Relaxed point defects in BiInS (C2/m)

Each is one defect in a periodic cell, named by the atoms that it adds and removes. Nearby atoms may have rearranged, and its site needn't be the most stable one. Unless it was free, the lattice is the bulk crystal's, which may come from another functional.

Bi in place of one In atom (Bi17In15S16, charge +1, atomic moments summing to 0.7 μB), relaxed in r2SCAN+rVV10:
48
Lattice="3.433 -8.1685 -7.0076 3.433 8.1685 -7.0076 9.0481 0 7.1232" pbc="T T T"
Bi 7.138 0.015 -10.662
S 5.29 5.931 -8.061
S 5.304 -5.879 -8.042
S 5.325 -1.971 -7.959
S 5.325 2.02 -7.967
S 11.478 -0.018 -7.843
In 7.906 2.06 -7.651
In 7.909 -2.007 -7.64
In 14.029 -0.022 -7.611
In 5.294 0.031 -6.365
In 5.248 3.999 -6.354
In 5.249 -3.939 -6.341
In 11.488 -2.049 -6.253
In 11.483 2.011 -6.251
S 7.88 0.032 -6.087
S 7.836 -4.015 -6.034
S 7.833 4.067 -6.044
Bi 3.792 -4.024 -3.885
Bi 3.843 0.034 -3.892
Bi 3.809 4.064 -3.881
Bi 9.977 -6.161 -3.84
Bi 10.006 -2.03 -3.809
Bi 10.02 1.996 -3.798
Bi 10.016 6.099 -3.806
Bi 5.878 -6.111 -3.153
Bi 5.888 6.157 -3.137
Bi 12.062 -4.106 -3.035
Bi 5.913 -2.013 -3.033
Bi 12.116 -0.032 -2.967
Bi 5.928 2.055 -3.016
Bi 12.098 4.042 -3.006
S 8.073 -4.129 -0.82
S 8.089 -0.027 -0.833
S 8.092 4.091 -0.819
In 4.409 -2.074 -0.598
In 4.419 2.116 -0.578
In 10.655 -4.111 -0.54
In 10.67 -0.031 -0.498
In 10.672 4.055 -0.52
Bi 1.449 0.033 0.386
In 8.028 -2.073 0.725
In 8.023 2.03 0.71
S 4.028 0.016 0.938
S 10.653 -6.174 1.003
S 10.605 -2.086 1.048
S 10.656 6.138 1.004
S 10.597 2.022 1.055
Bi 8.673 -0.005 3.958

Bi in place of one In atom (Bi17In15S16, charge -1, atomic moments summing to 0.7 μB), loosely relaxed in r2SCAN+rVV10:
48
Lattice="3.433 -8.1685 -7.0076 3.433 8.1685 -7.0076 9.0481 0 7.1232" pbc="T T T"
Bi 7.084 -0.057 -10.63
S 5.298 -5.789 -7.962
S 11.704 0.016 -8.011
S 5.256 5.82 -7.884
S 5.282 -1.97 -7.778
S 5.288 1.97 -7.787
In 14.317 0.004 -7.591
In 7.879 -2.051 -7.464
In 7.88 2.039 -7.475
In 11.5 -2.03 -6.478
In 11.506 2.057 -6.476
In 5.201 -3.98 -6.211
In 5.247 0.001 -6.177
In 5.198 3.951 -6.18
S 7.786 -4.067 -5.851
S 7.824 -0.001 -5.898
S 7.785 4.05 -5.849
Bi 10.051 -6.097 -3.965
Bi 10.053 -2.017 -3.993
Bi 10.059 2.063 -3.99
Bi 10.044 6.163 -3.97
Bi 3.743 -4.092 -3.752
Bi 3.757 -0.02 -3.731
Bi 3.748 4.016 -3.719
Bi 12.145 -4.04 -3.155
Bi 12.145 0.017 -3.169
Bi 12.137 4.103 -3.168
Bi 5.795 -6.202 -3.001
Bi 5.81 6.119 -2.98
Bi 5.809 -2.078 -2.866
Bi 5.836 2.004 -2.857
S 8.128 -4.067 -1.032
S 8.124 0.013 -0.995
S 8.12 4.082 -1.018
In 10.707 -4.051 -0.683
In 10.704 0.008 -0.699
In 10.706 4.075 -0.696
In 4.344 -2.052 -0.383
In 4.355 2.033 -0.388
Bi 1.262 0.002 0.473
In 8.043 -2.034 0.557
In 8.059 2.055 0.569
S 10.619 -6.021 0.934
S 10.63 -2.011 0.879
S 10.647 2.037 0.867
S 10.609 6.035 0.927
S 4.23 -0.009 1.125
Bi 8.701 0.026 3.783

Bi in place of one In atom (Bi17In15S16, charge -3, atomic moments summing to 0.6 μB), relaxed in r2SCAN+rVV10:
48
Lattice="3.433 -8.1685 -7.0076 3.433 8.1685 -7.0076 9.0481 0 7.1232" pbc="T T T"
Bi 6.695 -0.015 -10.326
S 5.322 5.945 -8.081
S 5.294 -5.962 -8.023
S 11.771 -0.014 -7.968
S 5.412 -2.023 -7.85
S 5.473 2.01 -7.855
In 8.086 -2.1 -7.473
In 8.176 2.106 -7.445
In 14.462 0.009 -7.267
In 11.243 2.068 -6.573
In 11.331 -2.046 -6.519
In 5.251 -4.069 -6.354
In 5.237 4.076 -6.399
In 5.346 0.002 -6.306
S 7.798 -4.212 -5.922
S 7.86 -0.03 -5.892
S 7.753 4.236 -5.869
Bi 3.729 -4.043 -3.908
Bi 9.98 -2.114 -3.942
Bi 3.799 -0.012 -3.888
Bi 9.959 2.146 -3.921
Bi 3.712 4.026 -3.939
Bi 10.105 -6.139 -3.806
Bi 10.113 6.151 -3.799
Bi 5.648 -6.345 -3.364
Bi 5.639 6.277 -3.278
Bi 12.004 0.018 -3.19
Bi 12.162 -4.027 -3.019
Bi 5.851 -2.095 -3.015
Bi 5.838 2.085 -3.034
Bi 12.161 4.031 -3.019
S 8.098 -3.966 -1.028
S 8.091 4.001 -0.97
S 8.09 0.009 -0.921
In 10.657 -0.004 -0.665
In 10.65 -4.049 -0.576
In 4.36 1.971 -0.555
In 10.667 4.061 -0.566
In 4.362 -1.983 -0.533
In 8.003 -2.012 0.657
In 8.022 2.014 0.671
S 10.609 -1.984 0.942
S 4.813 0.005 0.904
S 10.628 1.979 0.938
S 10.386 -5.96 1.04
Bi 1.309 0.023 0.997
S 10.442 5.974 1.07
Bi 8.755 0.006 4.039

Bi in place of one S atom (Bi17In16S15, charge +1), loosely relaxed in r2SCAN+rVV10:
48
Lattice="3.433 -8.1685 -7.0076 3.433 8.1685 -7.0076 9.0481 0 7.1232" pbc="T T T"
Bi 8.473 0.03 -11.356
S 5.331 -1.914 -8.146
S 5.358 1.979 -8.118
In 7.898 -2.036 -7.861
In 7.922 2.08 -7.842
S 11.501 -0.031 -7.685
In 14.037 -0.031 -7.338
In 5.189 -3.948 -6.587
In 5.241 4.001 -6.555
In 5.397 0.022 -6.47
S 7.984 0.012 -6.341
S 7.749 -3.912 -6.149
In 11.437 -2.07 -6.1
In 11.434 2.019 -6.111
S 7.798 3.97 -6.139
S 14.03 -2.078 -5.785
S 14.023 2.024 -5.792
Bi 3.699 -3.948 -4.106
Bi 3.698 3.975 -4.114
Bi 3.922 0.021 -3.986
Bi 9.911 -2.101 -3.69
Bi 9.909 2.042 -3.697
Bi 10.016 -6.024 -3.534
Bi 10.035 5.938 -3.538
Bi 6.079 -5.499 -3.162
Bi 6.065 5.555 -3.17
Bi 5.934 -2.067 -3.064
Bi 5.93 2.098 -3.043
Bi 11.961 -0.029 -2.87
Bi 12.125 -4.003 -2.799
Bi 12.137 3.915 -2.781
S 1.93 -2.21 -1.259
S 1.913 2.228 -1.26
S 8.081 -4.087 -0.643
In 4.458 -2.056 -0.561
S 7.93 -0.028 -0.582
In 4.431 2.102 -0.554
S 8.079 4.041 -0.637
In 10.534 -0.014 -0.39
In 10.664 -4.082 -0.325
In 10.655 4.02 -0.32
In 1.316 0.006 -0.2
In 7.979 -2.096 0.959
In 7.957 2.042 0.951
S 10.552 -2.018 1.212
S 10.53 1.976 1.243
Bi 4.516 0.023 1.53
Bi 8.584 -0.036 4.11

Bi in place of one S atom (Bi17In16S15, charge -1), loosely relaxed in r2SCAN+rVV10:
48
Lattice="3.433 -8.1685 -7.0076 3.433 8.1685 -7.0076 9.0481 0 7.1232" pbc="T T T"
Bi 7.044 0.006 -11.026
S 5.23 -1.972 -7.927
S 5.212 1.983 -7.932
S 11.524 -0.003 -7.829
In 7.809 -1.98 -7.704
In 7.794 1.993 -7.718
In 14.112 -0.014 -7.517
In 5.234 -4.076 -6.444
In 5.224 4.084 -6.438
In 11.45 -2.062 -6.293
In 5.244 0.006 -6.295
In 11.461 2.058 -6.289
S 7.803 -3.954 -6.117
S 7.845 0.011 -6.102
S 7.791 3.96 -6.116
Bi 3.771 -4.048 -3.976
Bi 3.756 4.045 -3.977
Bi 10.011 -2.102 -3.823
Bi 3.85 0 -3.807
Bi 10.04 2.109 -3.809
Bi 10.111 6.026 -3.754
Bi 10.128 -6.016 -3.728
Bi 5.766 -6.191 -3.19
Bi 5.751 6.183 -3.189
Bi 5.896 -2.116 -3.081
Bi 5.903 2.124 -3.108
Bi 12.05 -0.014 -3.023
Bi 12.23 -3.997 -2.922
Bi 12.237 4.03 -2.916
S 1.878 -2.075 -1.018
S 1.897 2.082 -1.02
S 8.133 -4.075 -0.852
S 8.068 -0.002 -0.785
S 8.119 4.064 -0.846
In 4.484 -2.07 -0.571
In 4.508 2.085 -0.592
In 10.717 -4.064 -0.497
In 10.648 -0.002 -0.538
In 10.703 4.054 -0.499
In 1.784 0.007 0.566
In 8.052 -2.063 0.748
In 8.044 2.055 0.761
S 10.607 -6.124 1.035
S 10.595 6.107 1.047
S 10.631 -2.015 1.052
S 10.629 2.012 1.051
Bi 4.601 0.02 1.449
Bi 8.693 -0.006 4.026

Bi in place of one S atom (Bi17In16S15, charge +2, atomic moments summing to 0.7 μB), loosely relaxed in r2SCAN+rVV10:
48
Lattice="3.433 -8.1685 -7.0076 3.433 8.1685 -7.0076 9.0481 0 7.1232" pbc="T T T"
Bi 7.139 0.079 -10.861
S 5.237 -5.964 -7.957
S 11.53 -0.024 -7.968
S 5.253 -1.916 -7.888
S 5.238 2.098 -7.864
In 7.829 -1.896 -7.61
In 14.073 -0.114 -7.627
In 7.83 2.066 -7.613
In 11.399 -2.076 -6.432
In 11.522 1.994 -6.36
In 5.183 -3.929 -6.33
In 5.212 0.085 -6.262
In 5.253 4.154 -6.294
S 7.785 -3.882 -6.018
S 7.805 0.094 -6.012
S 7.821 4.007 -5.976
Bi 9.817 -1.95 -4.019
Bi 3.746 -4.007 -3.855
Bi 3.719 4.123 -3.866
Bi 10.111 5.883 -3.853
Bi 3.772 0.027 -3.777
Bi 10.114 1.93 -3.85
Bi 11.995 -3.789 -3.187
Bi 5.833 -6.058 -3.087
Bi 5.882 -2.016 -3.074
Bi 5.806 6.18 -3.105
Bi 12.212 -0.184 -3.033
Bi 5.841 2.109 -3.049
Bi 12.262 3.88 -2.915
S 8.067 -4.147 -0.922
S 8.156 -0.097 -0.897
S 8.117 3.986 -0.876
S 2.026 -1.888 -0.766
In 10.642 -4.118 -0.67
In 10.736 -0.104 -0.559
In 4.615 -2.111 -0.473
In 4.403 2.248 -0.53
In 10.708 4.018 -0.495
In 1.444 0.215 0.543
In 8.142 1.931 0.643
In 8.097 -2.138 0.668
S 10.675 -6.164 0.858
S 10.66 -2.146 0.979
S 10.679 1.935 1.014
S 10.55 6.082 1.016
Bi 4.611 0.14 1.54
Bi 6.734 1.801 3.151
Bi 8.786 -0.285 3.985

In in place of one Bi atom (Bi15In17S16, charge +2), loosely relaxed in r2SCAN+rVV10:
48
Lattice="3.433 -8.1685 -7.0076 3.433 8.1685 -7.0076 9.0481 0 7.1232" pbc="T T T"
In 6.27 0.832 -10.795
S 5.247 -2.057 -8.018
S 11.611 0.036 -7.924
S 5.29 1.949 -7.934
In 7.825 -2.029 -7.848
In 14.208 -0.012 -7.635
In 7.871 2.104 -7.565
S 5.33 6.178 -7.641
S 5.13 -6.426 -7.187
In 11.561 -2.008 -6.386
In 5.336 -0.095 -6.362
In 5.165 3.981 -6.354
In 5.229 -4.001 -6.318
In 11.567 2.021 -6.323
S 7.795 -4.004 -6.174
S 7.92 -0.048 -6.203
S 7.732 3.965 -5.837
In 5.425 7.8 -5.571
Bi 3.464 -3.588 -4.033
Bi 10.037 -6.108 -3.885
Bi 10.124 -2.137 -3.923
Bi 3.827 -0.249 -3.884
Bi 10.076 2.07 -3.889
Bi 3.67 3.917 -3.909
Bi 10.112 6.107 -3.842
Bi 5.941 5.881 -3.248
Bi 5.721 -5.371 -3.056
Bi 12.235 -4.167 -3.099
Bi 12.094 -0.023 -3.081
Bi 12.184 4.073 -3.007
Bi 5.777 1.921 -2.888
Bi 6.119 -2.233 -2.699
S 8.078 -0.037 -0.953
S 8.139 4.121 -0.957
S 8.25 -4.113 -0.871
In 10.806 -4.05 -0.63
In 10.667 0.056 -0.627
In 10.715 4.087 -0.554
In 4.246 1.892 -0.428
In 4.456 -2.119 -0.31
In 7.987 2.066 0.599
In 8.1 -2.055 0.68
S 10.669 -1.992 0.906
S 10.74 -6.114 0.996
S 10.579 2.027 0.983
S 10.717 6.164 0.984
S 4.597 -0.062 1.195
Bi 8.741 0.044 3.896

In in place of one Bi atom (Bi15In17S16, charge -2), relaxed in r2SCAN+rVV10:
48
Lattice="3.433 -8.1685 -7.0076 3.433 8.1685 -7.0076 9.0481 0 7.1232" pbc="T T T"
In 6.747 -0.022 -10.793
S 5.312 -6.035 -7.999
S 5.304 6.038 -8.007
S 5.29 -2.015 -7.912
S 5.284 2.031 -7.919
S 11.709 -0.003 -7.84
In 7.902 -2.011 -7.72
In 7.9 2.016 -7.743
In 14.323 -0.014 -7.338
In 5.283 -4.078 -6.38
In 5.296 4.092 -6.38
In 11.483 -2.047 -6.327
In 5.289 0.012 -6.349
In 11.492 2.046 -6.323
S 7.863 -4.049 -6.123
S 7.86 0.011 -6.097
S 7.879 4.057 -6.133
Bi 3.847 -4.1 -3.911
Bi 10.038 -2.036 -3.85
Bi 3.857 0.016 -3.885
Bi 10.028 2.028 -3.862
Bi 3.877 4.126 -3.901
Bi 10.039 6.162 -3.759
Bi 10.042 -6.152 -3.738
Bi 5.812 -6.301 -3.241
Bi 5.844 6.301 -3.198
Bi 5.906 -2.069 -3.066
Bi 5.919 2.078 -3.057
Bi 12.127 -4.067 -2.987
Bi 12.145 0 -3.002
Bi 12.11 4.061 -2.997
S 8.107 -4.039 -0.819
S 8.052 0.003 -0.795
S 8.074 4.036 -0.825
In 4.394 -2.014 -0.638
In 10.643 -0.001 -0.558
In 4.405 2.019 -0.627
In 10.69 -4.041 -0.505
In 10.655 4.027 -0.536
In 1.567 0.017 0.75
In 8.045 -2.031 0.775
In 8.029 2.031 0.78
S 4.314 0 0.925
S 10.618 2.007 1.039
S 10.625 -6.041 1.092
S 10.63 -2.002 1.052
S 10.617 6.014 1.077
Bi 8.736 -0.002 4.083

In in place of one Bi atom (Bi15In17S16, charge +1, atomic moments summing to 0.7 μB), relaxed in r2SCAN+rVV10:
48
Lattice="3.433 -8.1685 -7.0076 3.433 8.1685 -7.0076 9.0481 0 7.1232" pbc="T T T"
In 6.119 0.846 -10.722
S 5.298 1.962 -7.964
S 5.243 -2.098 -7.944
S 11.562 0.004 -7.89
In 7.828 -2.016 -7.817
In 14.168 -0.026 -7.648
In 7.886 1.979 -7.617
S 5.296 6.296 -7.567
S 5.204 -6.399 -7.288
In 5.218 4.035 -6.395
In 5.301 -4.051 -6.254
In 11.539 -2.028 -6.336
In 5.272 -0.077 -6.343
In 11.532 2.023 -6.32
S 7.879 -4.012 -6.182
S 7.862 -0.081 -6.122
S 7.795 3.991 -6.055
In 5.569 7.985 -5.517
Bi 3.66 4.095 -3.987
Bi 10.036 -6.106 -3.873
Bi 10.043 -2.149 -3.902
Bi 3.809 -0.041 -3.865
Bi 10.076 6.076 -3.859
Bi 3.826 -3.96 -3.809
Bi 10.088 2.107 -3.842
Bi 5.923 5.968 -3.258
Bi 5.874 -6.11 -3.112
Bi 12.189 -4.142 -3.046
Bi 12.017 -0.06 -3.025
Bi 5.772 2.112 -3.008
Bi 12.213 4.119 -2.99
Bi 5.956 -1.975 -2.91
S 8.132 -4.134 -0.91
S 8.087 -0.007 -0.897
S 8.164 4.115 -0.904
In 10.719 -4.056 -0.606
In 4.421 -2.026 -0.486
In 10.657 0.003 -0.525
In 4.324 1.947 -0.525
In 10.734 4.094 -0.531
In 8.037 -2.077 0.649
In 8.021 2.068 0.648
S 10.699 -6.147 0.949
S 10.621 -2.061 0.989
S 10.609 2.038 1.019
S 10.689 6.18 1.008
S 4.71 -0.016 1.088
Bi 8.704 0.007 3.892

In in place of one Bi atom (Bi15In17S16, charge -1, atomic moments summing to 0.6 μB), relaxed in r2SCAN+rVV10:
48
Lattice="3.433 -8.1685 -7.0076 3.433 8.1685 -7.0076 9.0481 0 7.1232" pbc="T T T"
In 6.551 -0.042 -10.955
S 5.326 -6.03 -8.053
S 5.315 -2.012 -7.913
S 5.314 2.031 -7.926
S 11.676 -0.004 -7.813
In 7.914 -1.997 -7.656
In 7.916 2.006 -7.673
In 14.286 -0.007 -7.402
In 5.294 -4.097 -6.406
In 5.3 4.117 -6.417
In 11.479 -2.048 -6.29
In 5.286 0.015 -6.345
In 11.484 2.044 -6.283
S 7.874 -4.062 -6.117
S 7.882 4.071 -6.129
S 7.857 0.012 -6.037
Bi 3.872 -4.22 -3.921
Bi 3.876 0.017 -3.876
Bi 3.893 4.251 -3.924
Bi 10.002 -2.062 -3.835
Bi 9.996 2.057 -3.837
Bi 10.043 -6.154 -3.744
Bi 10.052 6.154 -3.746
Bi 5.906 -6.433 -3.136
Bi 5.924 -2.128 -3.086
Bi 5.931 2.15 -3.077
Bi 5.938 6.433 -3.105
Bi 12.114 -4.066 -2.985
Bi 12.068 -0.001 -2.986
Bi 12.114 4.052 -2.988
S 1.898 -2.125 -1.061
S 8.099 -4.062 -0.808
S 8.043 -0.004 -0.795
S 8.084 4.057 -0.818
In 4.423 -2.017 -0.658
In 4.418 2.031 -0.653
In 10.682 -4.049 -0.502
In 10.63 -0.005 -0.508
In 10.667 4.031 -0.519
In 1.572 0.006 0.626
In 8.034 -2.04 0.775
In 8.019 2.037 0.771
S 4.308 0.005 0.889
S 10.624 -6.071 1.093
S 10.622 -2.025 1.074
S 10.608 2.019 1.067
S 10.62 6.053 1.077
Bi 8.742 0.002 4.052

In in place of one S atom (Bi16In17S15, charge +1), relaxed in r2SCAN+rVV10:
48
Lattice="3.433 -8.1685 -7.0076 3.433 8.1685 -7.0076 9.0481 0 7.1232" pbc="T T T"
Bi 7.313 0.048 -11.04
S 5.212 -5.923 -8.104
S 5.215 -1.884 -7.987
S 11.519 0.021 -7.877
S 5.214 2.078 -7.935
In 7.794 -1.933 -7.692
In 7.808 2.02 -7.722
In 14.084 -0.06 -7.501
In 5.117 -3.925 -6.451
In 11.377 -2.043 -6.353
In 5.281 4.138 -6.369
In 5.234 0.076 -6.297
In 11.484 2.023 -6.258
S 7.83 0.06 -6.105
S 7.708 -3.853 -6.032
S 7.832 3.878 -6.001
S 13.946 -2.062 -5.905
Bi 3.739 -4.036 -3.949
Bi 9.81 -1.988 -3.948
Bi 3.744 4.116 -3.944
Bi 10.033 -6.366 -3.79
Bi 3.823 -0.005 -3.798
Bi 10.066 2.047 -3.769
Bi 10.107 5.997 -3.75
Bi 11.916 -3.976 -3.155
Bi 5.877 -6.027 -3.14
Bi 5.898 -2.085 -3.14
Bi 5.869 6.117 -3.121
Bi 12.079 -0.128 -3.035
Bi 5.826 2.109 -3.01
Bi 12.23 3.948 -2.822
S 2.119 -1.937 -0.873
S 8.033 -4.11 -0.814
S 8.051 -0.087 -0.802
S 8.092 4.01 -0.808
In 10.616 -4.109 -0.604
In 4.715 -2.266 -0.506
In 10.662 -0.058 -0.549
In 4.337 2.236 -0.501
In 10.67 4.038 -0.414
In 1.791 0.226 0.445
In 8.066 1.971 0.732
In 8.111 -2.115 0.787
S 10.637 -6.122 0.982
S 10.678 -2.105 1.004
S 10.616 1.939 1.074
In 4.988 -0.021 1.207
Bi 8.764 -0.148 4.093

In in place of one S atom (Bi16In17S15, charge +3), relaxed in r2SCAN+rVV10:
48
Lattice="3.433 -8.1685 -7.0076 3.433 8.1685 -7.0076 9.0481 0 7.1232" pbc="T T T"
Bi 7.225 0.021 -10.928
S 5.334 -6.073 -7.962
S 5.28 -2.075 -8.011
S 5.273 2.075 -8.027
S 11.513 0.009 -7.817
In 7.868 -1.971 -7.681
In 7.864 1.97 -7.689
In 14.047 -0.001 -7.424
In 5.156 0.006 -6.503
In 5.273 -4.03 -6.36
In 5.271 4.047 -6.385
In 11.415 -2.021 -6.24
In 11.422 2.019 -6.214
S 7.864 -4.021 -6.12
S 7.732 0.007 -6.065
S 7.862 4.017 -6.127
S 13.997 -2.055 -5.885
S 14.011 2.071 -5.906
Bi 3.74 0.014 -4.001
Bi 3.809 -4.108 -3.9
Bi 3.828 4.098 -3.901
Bi 9.913 -2.01 -3.799
Bi 9.941 2.025 -3.759
Bi 9.971 -6.183 -3.7
Bi 9.948 6.167 -3.682
Bi 5.925 -1.962 -3.261
Bi 5.938 1.956 -3.23
Bi 5.923 -6.132 -3.132
Bi 5.91 6.159 -3.14
Bi 12.043 -3.995 -3.002
Bi 12.069 4.019 -2.979
Bi 12.037 -0.014 -2.923
S 1.94 -2.046 -0.94
In 4.474 -2.321 -0.841
In 4.445 2.301 -0.823
S 8.053 4.08 -0.768
S 8.012 -4.083 -0.747
S 7.981 -0.007 -0.629
In 10.604 -4.113 -0.516
In 10.643 4.113 -0.475
In 10.653 -0.014 -0.408
In 1.359 0.027 0.394
In 8.11 -2.157 0.888
In 5.601 -0.012 0.871
In 8.119 2.153 0.871
S 10.639 -2.096 1.103
S 10.647 2.062 1.109
Bi 8.681 -0.019 4.112

In in place of one S atom (Bi16In17S15, charge -1), relaxed in r2SCAN+rVV10:
48
Lattice="3.433 -8.1685 -7.0076 3.433 8.1685 -7.0076 9.0481 0 7.1232" pbc="T T T"
Bi 6.966 0.036 -10.952
S 5.21 -1.987 -7.939
S 11.592 0.005 -7.859
S 5.171 2.03 -7.935
In 7.783 -1.925 -7.726
In 7.757 2.02 -7.719
In 14.171 -0.036 -7.431
In 5.293 -4.089 -6.438
In 5.232 4.148 -6.438
In 11.399 -2.051 -6.33
In 5.193 0.014 -6.303
In 11.464 2.024 -6.274
S 7.86 -3.84 -6.089
S 7.799 0.041 -6.107
S 7.8 3.901 -6.039
S 13.96 -2.103 -5.911
Bi 3.825 -4.017 -3.969
Bi 3.74 4.072 -3.981
Bi 9.846 -2.012 -3.921
Bi 10.134 -6.323 -3.753
Bi 3.884 0.015 -3.758
Bi 10.029 2.017 -3.799
Bi 10.112 6.152 -3.772
Bi 5.755 -6.223 -3.181
Bi 5.918 2.187 -3.202
Bi 5.724 6.236 -3.213
Bi 11.975 -3.971 -3.05
Bi 5.936 -2.097 -3.1
Bi 12.079 -0.106 -3.018
Bi 12.146 3.997 -2.915
S 2.069 2.058 -0.969
S 2.099 -1.948 -0.9
S 8.149 -0.046 -0.88
S 8.057 -4.092 -0.805
S 8.075 4.017 -0.805
In 4.734 2.193 -0.551
In 10.644 -4.061 -0.52
In 10.721 -0.042 -0.509
In 10.659 4.029 -0.465
In 4.717 -2.128 -0.444
In 8.035 -2.033 0.726
In 1.843 0.089 0.741
In 8.019 1.945 0.719
S 10.608 -6.089 1.045
S 10.621 -2.057 1.067
S 10.617 1.975 1.056
In 4.667 0.094 1.333
Bi 8.859 -0.095 4.17

In in place of one S atom (Bi16In17S15, charge +2, atomic moments summing to 0.6 μB), relaxed in r2SCAN+rVV10:
48
Lattice="3.433 -8.1685 -7.0076 3.433 8.1685 -7.0076 9.0481 0 7.1232" pbc="T T T"
Bi 7.256 0.023 -10.999
S 5.263 -2.011 -8.039
S 5.241 2.049 -8.029
S 11.487 0.004 -7.802
In 7.848 -1.96 -7.728
In 7.832 1.975 -7.748
In 14.03 -0.013 -7.429
In 5.226 -4.028 -6.452
In 5.19 0.013 -6.44
In 5.25 4.064 -6.432
In 11.389 -2.033 -6.228
In 11.404 2.02 -6.203
S 7.81 -3.918 -6.094
S 7.778 0.018 -6.126
S 7.829 3.918 -6.098
S 13.971 -2.053 -5.876
S 13.99 2.047 -5.896
Bi 3.772 -4.083 -3.982
Bi 3.783 4.11 -3.965
Bi 3.797 0.018 -3.92
Bi 9.889 -2.023 -3.784
Bi 10.005 -6.195 -3.684
Bi 9.931 2.034 -3.744
Bi 9.992 6.154 -3.672
Bi 5.912 -2.041 -3.254
Bi 5.904 -6.092 -3.184
Bi 5.913 2.059 -3.217
Bi 5.898 6.137 -3.181
Bi 12.031 -3.987 -2.969
Bi 12.013 -0.025 -2.927
Bi 12.082 3.99 -2.929
S 2.026 -2.041 -0.986
S 1.986 2.081 -1.016
S 8.028 -4.082 -0.732
In 4.592 -2.319 -0.708
In 4.552 2.294 -0.681
S 8.053 4.066 -0.749
S 7.967 -0.012 -0.631
In 10.623 -4.108 -0.47
In 10.643 -0.017 -0.409
In 10.647 4.098 -0.442
In 1.413 0.026 0.326
In 5.504 -0.017 0.812
In 8.099 -2.141 0.897
In 8.101 2.127 0.882
S 10.636 -2.075 1.129
S 10.638 2.041 1.124
Bi 8.71 -0.025 4.135

S in place of one Bi atom (Bi15In16S17, charge +1), relaxed in r2SCAN+rVV10:
48
Lattice="3.433 -8.1685 -7.0076 3.433 8.1685 -7.0076 9.0481 0 7.1232" pbc="T T T"
S 7.983 0.015 -10.883
S 5.276 -2.052 -7.932
S 11.489 -0.002 -7.884
S 5.28 2.058 -7.929
S 5.221 -6.185 -7.739
S 5.229 6.208 -7.739
In 7.839 -2.032 -7.617
In 14.08 -0.005 -7.61
In 7.841 2.04 -7.605
In 5.212 0.004 -6.377
In 5.223 -4.031 -6.31
In 11.478 -2.021 -6.291
In 11.486 2.016 -6.289
In 5.213 4.047 -6.319
S 7.794 -0.001 -6.072
S 7.806 -4.053 -6.046
S 7.795 4.063 -6.036
Bi 10.014 -6.113 -3.873
Bi 3.753 -4.165 -3.868
Bi 3.742 0.001 -3.911
Bi 3.731 4.174 -3.884
Bi 10.021 6.104 -3.865
Bi 10.035 -2.022 -3.828
Bi 10.04 2.023 -3.825
Bi 5.824 2.064 -3.061
Bi 5.999 -6.037 -3.003
Bi 12.105 -4.099 -3.043
Bi 5.836 -2.047 -3.047
Bi 12.149 -0.004 -3.011
Bi 12.111 4.089 -3.029
Bi 5.977 6.04 -3.027
S 8.033 -4.139 -0.896
S 8.07 -0.005 -0.899
S 8.046 4.128 -0.892
In 10.638 -4.123 -0.593
In 4.409 -2.056 -0.568
In 10.65 -0.004 -0.568
In 4.402 2.067 -0.582
In 10.644 4.113 -0.576
In 8.009 -2.058 0.658
In 8.008 2.05 0.656
In 1.959 0.012 0.799
S 10.63 -6.147 0.981
S 10.583 -2.077 0.966
S 4.487 0.012 0.989
S 10.58 2.062 0.981
S 10.623 6.148 0.991
Bi 8.655 -0.001 3.936

S in place of one Bi atom (Bi15In16S17, charge -1), relaxed in r2SCAN+rVV10:
48
Lattice="3.433 -8.1685 -7.0076 3.433 8.1685 -7.0076 9.0481 0 7.1232" pbc="T T T"
S 7.913 0.018 -10.598
S 5.305 5.902 -8.09
S 5.279 -5.901 -8.049
S 5.31 -1.999 -7.876
S 11.79 -0.01 -7.885
S 5.334 1.995 -7.89
In 7.877 -2.064 -7.558
In 7.898 2.074 -7.519
In 14.51 -0.013 -7.307
In 11.495 -2.028 -6.367
In 11.503 2.01 -6.366
In 5.21 4.063 -6.377
In 5.23 -4.057 -6.339
In 5.267 0.004 -6.303
S 7.819 -4.093 -5.981
S 7.844 -0.01 -6.011
S 7.788 4.11 -5.949
Bi 9.992 -2.051 -3.921
Bi 3.789 -0.002 -3.855
Bi 10.007 2.03 -3.913
Bi 3.81 4.167 -3.863
Bi 10.033 -6.192 -3.849
Bi 3.839 -4.174 -3.829
Bi 10.059 6.146 -3.821
Bi 12.077 -4.077 -3.081
Bi 12.097 -0.021 -3.08
Bi 12.104 4.031 -3.051
Bi 5.868 -2.052 -2.961
Bi 5.854 2.065 -2.977
Bi 5.985 6.12 -2.978
Bi 6.015 -6.132 -2.939
S 8.068 -4.095 -0.925
S 8.063 -0.021 -0.894
S 8.064 4.071 -0.915
In 10.663 -4.085 -0.592
In 10.646 -0.022 -0.608
In 10.658 4.058 -0.579
In 4.333 -2.012 -0.521
In 4.319 2.023 -0.542
In 1.334 0.001 0.559
In 8.004 -2.06 0.678
In 8.006 2.025 0.669
S 10.597 -2.042 0.965
S 4.036 0.013 0.997
S 10.597 2.004 0.963
S 10.592 -5.997 1.079
S 10.583 5.977 1.088
Bi 8.718 -0.008 3.967
